Relaxed structures from a DFT study of gaseous ZnH(OMe); name: hydrido(methoxo)zinc

They can include metastable forms and fragments. An ion may have rearranged or come apart. Learned potentials proposed many of the starting structures.

The neutral form of ZnH(OMe) (1 C, 4 H, 1 O and 1 Zn atoms, singlet), relaxed in ωB97X-D3(BJ):
7
pbc="F F F"
Zn 0.903 -1.087 -1.152
H 1.946 -2.044 -1.686
C -0.568 0.64 0.608
O -0.374 0.03 -0.642
H -0.726 -0.093 1.412
H 0.278 1.278 0.898
H -1.459 1.276 0.562

The cation of ZnH(OMe) (1 C, 4 H, 1 O and 1 Zn atoms, charge +1, doublet), relaxed in ωB97X-D3(BJ):
7
pbc="F F F"
Zn 1.294 -0.593 -1.35
H 2.568 -0.787 -2.121
C -0.729 0.319 0.742
O -0.372 -0.364 -0.38
H -1.242 -0.406 1.411
H 0.072 0.868 1.237
H -1.592 0.964 0.462

The anion of ZnH(OMe) (1 C, 4 H, 1 O and 1 Zn atoms, charge -1, doublet), relaxed in ωB97X-D3(BJ):
7
pbc="F F F"
Zn 1.501 -0.293 -1.121
H 1.973 -1.26 -2.342
C -0.697 0.327 0.711
O -0.234 -0.418 -0.358
H -0.715 -0.257 1.653
H -0.093 1.229 0.918
H -1.735 0.672 0.54
